Relaxed structures from a DFT study of Co substituting for Al at the (112)[1-10] symmetric tilt grain boundary in θ-CuAl2

They can include metastable forms and reference structures, such as a clean host or a free molecule. Learned potentials proposed many of the starting structures, and made any amorphous part.

A slab (Al91CoCu46, net moment 0.6 μB), relaxed in r2SCAN with the first 26 atoms held:
138
Lattice="8.4873 4.8752 0 0 9.7504 0 0 0 36.73" pbc="T T F"
Al 4.653 9.861 16.33
Cu 5.326 12.283 16.344
Cu 1.134 2.365 16.442
Cu 1.128 7.278 16.404
Cu 5.34 7.372 16.353
Al 7.498 8.501 16.944
Al 7.402 13.268 17.236
Al 3.289 3.054 17.622
Al 3.202 7.982 17.62
Al 0.022 5.878 18.091
Al 8.321 5.877 18.073
Cu 2.542 5.522 18.235
Cu 2.274 10.495 18.33
Al 5.314 6.227 18.544
Cu 5.461 8.673 18.502
Al 5.428 11.358 18.605
Al 1.071 3.484 19.176
Al 1.094 8.432 19.334
Cu 7.394 7.242 19.864
Cu 7.496 12.094 19.878
Cu 3.29 2.313 19.969
Cu 3.291 7.186 19.957
Al 6.75 4.679 20.083
Al 3.899 9.619 20.14
Al 6.899 9.654 20.135
Al 3.986 4.658 20.159
Al 3.206 8.495 6.522
Cu 3.203 6.233 6.939
Al 1.158 5.037 7.531
Al 7.558 6.331 7.516
Al 7.324 11.199 7.52
Al 5.239 5.048 7.564
Cu 1.121 7.524 7.718
Cu 5.281 7.535 7.738
Al 1.664 10.032 7.913
Al 4.73 10.036 7.938
Cu 1.127 2.645 7.958
Cu 5.275 12.399 7.976
Co 3.195 4.508 8.596
Al 7.391 8.755 8.583
Al 7.494 13.63 8.578
Al 3.202 7.158 9.286
Al 3.199 2.335 9.4
Cu 1.092 3.846 10.012
Cu 5.309 3.857 10.031
Al 0.299 6.245 10.016
Al 6.107 6.26 10.041
Cu 1.109 8.599 9.958
Cu 5.29 8.61 9.993
Al 0.353 1.374 10.074
Al 6.052 11.136 10.099
Al 3.194 9.79 10.688
Al 3.199 4.968 10.884
Al 7.439 8.582 11.398
Al 7.441 13.453 11.394
Al 1.838 2.509 12.098
Cu 1.045 4.942 12.14
Al 1.842 7.366 12.069
Al 4.544 7.384 12.099
Cu 1.074 9.793 12.088
Cu 5.314 9.815 12.132
Al 4.567 12.284 12.125
Cu 5.348 4.96 12.168
Al 7.459 6.23 12.733
Al 7.423 11.104 12.741
Al 3.193 9.716 13.508
Al 3.201 4.885 13.599
Cu 1.075 1.26 14.166
Al 0.251 3.635 14.168
Al 6.11 3.7 14.232
Cu 1.048 6.148 14.183
Cu 5.338 6.174 14.221
Al 0.278 8.53 14.163
Al 6.081 8.59 14.225
Cu 5.309 11.032 14.217
Al 3.187 2.52 14.857
Al 3.195 7.406 14.865
Al 7.455 5.948 15.539
Al 7.443 10.955 15.561
Al 1.772 4.772 16.084
Al 1.827 9.682 16.079
Al 4.598 4.948 16.254
Al 1.143 1.104 20.707
Al 1.186 5.896 20.693
Al 5.377 7.292 21.394
Al 5.403 12.126 21.386
Cu 7.509 6.04 22.041
Al 2.466 3.542 22.137
Cu 3.275 6.017 22.136
Al 2.486 8.416 22.136
Al 8.302 8.425 22.088
Cu 7.552 10.932 22.09
Al 8.313 13.329 22.069
Cu 3.271 10.903 22.158
Al 5.394 4.735 22.74
Al 5.399 9.608 22.74
Al 1.135 1.23 23.539
Al 1.155 6.111 23.552
Cu 7.523 4.837 24.132
Al 6.741 7.264 24.149
Cu 7.527 9.708 24.15
Al 6.743 12.143 24.149
Cu 3.244 4.813 24.216
Cu 3.245 9.691 24.221
Al 4.003 2.396 24.256
Al 4.001 7.268 24.251
Al 1.146 3.571 24.907
Al 1.147 8.451 24.907
Al 5.36 4.921 25.489
Al 5.36 9.795 25.486
Al 8.349 6.107 26.233
Cu 7.503 8.462 26.219
Al 8.346 10.983 26.244
Cu 7.503 13.341 26.209
Al 2.529 6.095 26.35
Cu 3.229 3.638 26.36
Cu 3.234 8.515 26.36
Al 2.531 10.969 26.355
Al 5.309 7.292 26.992
Al 5.309 12.175 26.992
Al 1.042 3.644 27.782
Al 1.041 8.518 27.775
Al 6.467 9.878 27.849
Al 6.483 5.004 27.85
Cu 7.357 7.359 28.541
Cu 7.357 12.228 28.536
Cu 3.258 2.388 28.596
Al 3.438 4.828 28.607
Cu 3.259 7.264 28.592
Al 3.43 9.702 28.618
Al 1.004 1.217 28.951
Al 1.009 6.095 28.954
Cu 5.366 3.726 29.607
Cu 5.363 8.602 29.612
Al 5.342 6.23 29.932
Al 5.336 11.107 29.939
Al 7.642 4.58 30.194
Al 7.634 9.478 30.192
